Relaxed structures: Pm-3n Nb3Pt(100) on Pnma NiSi(001)

2 cells of Nb3Pt(100) on 3 of NiSi(001), with [010] along [100]; the film is strained by −1.0% and −3.2% in the plane and +1.9% along its normal. The learned potential PET-MAD placed the film on the substrate, for up to three pairs of terminations. DFT then relaxed up to 6 Å on each side of the interface, with the rest of the substrate held and the rest of the film rigid, and the same atoms of each slab alone.

The interface (30 Nb, 30 Ni, 10 Pt and 30 Si atoms), relaxed in r2SCAN+rVV10:
100
Lattice="0 5.109 0 -9.9855 0 0 0 0 40.32" pbc="T T F"
Si -7.488 0.936 7.352
Si -4.159 0.936 7.352
Si -0.831 0.936 7.352
Ni -9.154 2.421 7.768
Ni -5.825 2.421 7.768
Ni -2.497 2.421 7.768
Ni -9.153 5.022 8.431
Ni -5.824 5.022 8.431
Ni -2.496 5.022 8.431
Si -7.489 3.463 8.906
Si -4.161 3.463 8.906
Si -0.832 3.463 8.906
Si -9.153 1.612 9.923
Si -5.825 1.612 9.923
Si -2.496 1.612 9.923
Ni -7.489 0.024 10.478
Ni -4.161 0.024 10.478
Ni -0.832 0.024 10.478
Ni -7.489 2.599 11.139
Ni -4.161 2.599 11.139
Ni -0.832 2.599 11.139
Si -9.153 4.193 11.736
Si -5.824 4.193 11.736
Si -2.496 4.193 11.736
Si -7.489 0.914 12.65
Si -4.161 0.914 12.65
Si -0.832 0.914 12.65
Ni -9.153 2.513 13.239
Ni -5.825 2.513 13.239
Ni -2.496 2.513 13.239
Ni -9.153 5.068 13.921
Ni -5.825 5.068 13.921
Ni -2.496 5.068 13.921
Si -7.489 3.469 14.51
Si -4.161 3.469 14.51
Si -0.832 3.469 14.51
Si -9.159 1.638 15.442
Si -5.826 1.629 15.434
Si -2.493 1.638 15.442
Ni -7.502 0.035 16.029
Ni -4.15 0.035 16.029
Ni -0.833 0.038 16.05
Ni -7.479 2.58 16.682
Ni -4.173 2.58 16.682
Ni -0.833 2.607 16.724
Si -9.143 4.203 17.332
Si -5.826 4.157 17.286
Si -2.509 4.203 17.332
Si -7.475 0.891 18.239
Si -4.179 0.89 18.239
Si -0.834 1.015 18.31
Ni -8.958 2.498 18.804
Ni -5.826 2.512 18.847
Ni -2.696 2.498 18.804
Ni -5.827 5.064 19.375
Ni -9.209 5.107 19.521
Ni -2.444 5.107 19.521
Si -0.835 3.408 19.619
Si -7.553 3.733 20.133
Si -4.101 3.734 20.133
Nb -7.118 1.408 21.252
Nb -4.536 1.408 21.25
Nb -9.555 1.911 21.472
Nb -2.099 1.912 21.474
Pt -0.834 4.596 21.667
Pt -5.827 4.019 21.792
Nb -8.356 4.248 22.719
Nb -3.299 4.248 22.719
Pt -8.306 1.675 24.046
Pt -3.349 1.674 24.045
Nb -5.827 0.372 24.102
Nb -0.833 3.04 24.067
Nb -0.837 0.486 24.172
Nb -5.829 2.915 24.151
Nb -8.33 4.237 25.353
Nb -3.327 4.233 25.353
Nb -9.568 1.699 26.7
Nb -7.076 1.697 26.698
Nb -4.575 1.699 26.7
Nb -2.083 1.697 26.698
Pt -5.829 4.254 26.695
Pt -0.836 4.254 26.695
Nb -8.327 4.255 27.979
Nb -3.334 4.255 27.979
Nb -5.833 0.42 29.331
Nb -0.84 0.42 29.331
Pt -8.328 1.7 29.263
Pt -3.335 1.7 29.263
Nb -5.833 2.985 29.328
Nb -0.84 2.985 29.328
Nb -8.327 4.254 30.591
Nb -3.334 4.254 30.591
Nb -9.548 1.7 31.837
Nb -7.1 1.703 31.835
Nb -4.555 1.7 31.837
Nb -2.107 1.703 31.835
Pt -5.829 4.256 31.926
Pt -0.836 4.256 31.926
Nb -8.327 4.254 33.041
Nb -3.334 4.254 33.041

The strained slab of Pm-3n Nb3Pt(100) alone (30 Nb and 10 Pt atoms), relaxed in r2SCAN+rVV10:
40
Lattice="0 5.109 0 -9.9855 0 0 0 0 25.6" pbc="T T F"
Nb -9.563 1.698 7.039
Nb -7.072 1.696 7.041
Nb -4.57 1.696 7.039
Nb -2.079 1.698 7.041
Pt -5.822 4.25 7.155
Pt -0.829 4.253 7.155
Nb -8.318 4.251 8.078
Nb -3.325 4.251 8.078
Pt -8.318 1.696 9.534
Pt -3.326 1.696 9.534
Nb -5.822 0.431 9.627
Nb -0.829 0.43 9.627
Nb -5.822 2.963 9.628
Nb -0.829 2.963 9.628
Nb -8.319 4.251 10.796
Nb -3.326 4.251 10.796
Nb -9.562 1.697 12.179
Nb -7.071 1.695 12.178
Nb -4.569 1.697 12.179
Nb -2.078 1.695 12.178
Pt -5.823 4.251 12.175
Pt -0.831 4.251 12.175
Nb -8.321 4.253 13.459
Nb -3.328 4.253 13.459
Pt -8.323 1.698 14.743
Pt -3.33 1.698 14.743
Nb -5.828 0.418 14.811
Nb -0.835 0.418 14.811
Nb -5.827 2.982 14.808
Nb -0.835 2.982 14.808
Nb -8.322 4.252 16.07
Nb -3.329 4.252 16.07
Nb -9.542 1.698 17.317
Nb -7.095 1.701 17.315
Nb -4.55 1.698 17.317
Nb -2.102 1.701 17.315
Pt -5.824 4.253 17.405
Pt -0.831 4.253 17.405
Nb -8.321 4.252 18.521
Nb -3.328 4.252 18.521

The interface (30 Nb, 30 Ni, 10 Pt and 30 Si atoms), relaxed in r2SCAN+rVV10:
100
Lattice="0 5.109 0 -9.9855 0 0 0 0 38.4" pbc="T T F"
Si -7.488 0.936 6.56
Si -4.159 0.936 6.56
Si -0.831 0.936 6.56
Ni -9.154 2.421 6.976
Ni -5.825 2.421 6.976
Ni -2.497 2.421 6.976
Ni -9.153 5.022 7.639
Ni -5.824 5.022 7.639
Ni -2.496 5.022 7.639
Si -7.489 3.463 8.114
Si -4.161 3.463 8.114
Si -0.832 3.463 8.114
Si -9.153 1.612 9.131
Si -5.825 1.612 9.131
Si -2.496 1.612 9.131
Ni -7.489 0.024 9.686
Ni -4.161 0.024 9.686
Ni -0.832 0.024 9.686
Ni -7.489 2.599 10.347
Ni -4.161 2.599 10.347
Ni -0.832 2.599 10.347
Si -9.153 4.193 10.944
Si -5.824 4.193 10.944
Si -2.496 4.193 10.944
Si -7.489 0.914 11.858
Si -4.161 0.914 11.858
Si -0.832 0.914 11.858
Ni -9.153 2.513 12.447
Ni -5.825 2.513 12.447
Ni -2.496 2.513 12.447
Ni -9.153 5.068 13.129
Ni -5.825 5.068 13.129
Ni -2.496 5.068 13.129
Si -7.489 3.469 13.718
Si -4.161 3.469 13.718
Si -0.832 3.469 13.718
Si -2.496 1.647 14.619
Si -9.204 1.626 14.671
Si -5.773 1.626 14.671
Ni -7.489 0.058 15.172
Ni -4.09 0.016 15.293
Ni -0.902 0.016 15.293
Ni -7.488 2.612 15.834
Ni -4.086 2.569 15.931
Ni -0.906 2.569 15.931
Si -9.156 4.174 16.451
Si -5.821 4.174 16.451
Si -2.496 4.174 16.718
Si -7.488 1.031 17.361
Si -4.189 0.88 17.531
Si -0.801 0.88 17.531
Ni -9.234 2.477 17.921
Ni -5.742 2.477 17.922
Ni -2.495 2.556 18.317
Ni -8.823 4.908 18.602
Ni -6.153 4.909 18.602
Ni -2.495 0.073 18.829
Si -7.488 3.078 19.29
Si -4.254 3.818 19.446
Si -0.736 3.818 19.445
Nb -4.847 1.306 20.184
Nb -0.137 1.307 20.184
Nb -7.484 5.075 21.231
Nb -2.492 2.472 21.319
Nb -2.492 5.08 21.555
Nb -7.485 2.472 21.784
Pt -9.968 3.825 21.753
Pt -5.001 3.823 21.755
Nb -9.948 1.246 22.88
Nb -5.02 1.245 22.88
Pt -2.49 1.252 24.133
Nb -8.736 3.796 24.238
Nb -6.232 3.795 24.241
Nb -3.734 3.782 24.183
Nb -1.248 3.782 24.183
Pt -7.484 1.182 24.273
Nb -4.958 1.234 25.517
Nb -0.024 1.234 25.517
Nb -7.486 2.506 26.809
Nb -2.493 2.506 26.809
Pt -9.981 3.787 26.812
Pt -4.988 3.787 26.812
Nb -7.482 5.069 26.809
Nb -2.49 5.069 26.809
Nb -9.98 1.231 28.15
Nb -4.987 1.231 28.15
Pt -7.482 1.231 29.372
Pt -2.489 1.231 29.372
Nb -8.726 3.783 29.386
Nb -6.235 3.784 29.383
Nb -3.733 3.783 29.386
Nb -1.242 3.784 29.383
Nb -9.977 1.231 30.848
Nb -4.984 1.231 30.848
Nb -7.493 0.001 31.904
Nb -2.501 0.001 31.904
Nb -7.488 2.477 31.911
Nb -2.495 2.477 31.911
Pt -4.997 3.782 31.854
Pt -0.005 3.782 31.854

The strained slab of Pm-3n Nb3Pt(100) alone (30 Nb and 10 Pt atoms), relaxed in r2SCAN+rVV10:
40
Lattice="0 5.109 0 -9.9855 0 0 0 0 25.6" pbc="T T F"
Nb -9.977 1.197 7.032
Nb -4.984 1.197 7.032
Pt -9.977 3.753 8.096
Pt -4.984 3.753 8.096
Nb -7.481 2.443 8.253
Nb -2.488 2.443 8.253
Nb -7.481 5.069 8.252
Nb -2.488 5.069 8.252
Nb -9.977 1.199 9.516
Nb -4.984 1.199 9.516
Nb -8.727 3.756 10.769
Nb -6.233 3.755 10.77
Nb -3.734 3.756 10.769
Nb -1.24 3.755 10.77
Pt -7.48 1.201 10.865
Pt -2.487 1.201 10.865
Nb -9.977 1.201 12.156
Nb -4.984 1.201 12.156
Nb -7.482 2.474 13.419
Nb -2.489 2.474 13.419
Pt -9.977 3.755 13.421
Pt -4.984 3.755 13.421
Nb -7.479 5.037 13.419
Nb -2.486 5.037 13.419
Nb -9.976 1.199 14.76
Nb -4.983 1.199 14.76
Pt -7.478 1.199 15.982
Pt -2.485 1.199 15.982
Nb -8.723 3.751 15.996
Nb -6.232 3.752 15.993
Nb -3.73 3.751 15.996
Nb -1.239 3.752 15.993
Nb -9.973 1.199 17.458
Nb -4.98 1.199 17.458
Nb -7.485 2.445 18.521
Nb -2.492 2.445 18.521
Pt -4.994 3.75 18.464
Pt -0.001 3.75 18.464
Nb -7.49 5.078 18.514
Nb -2.497 5.078 18.514
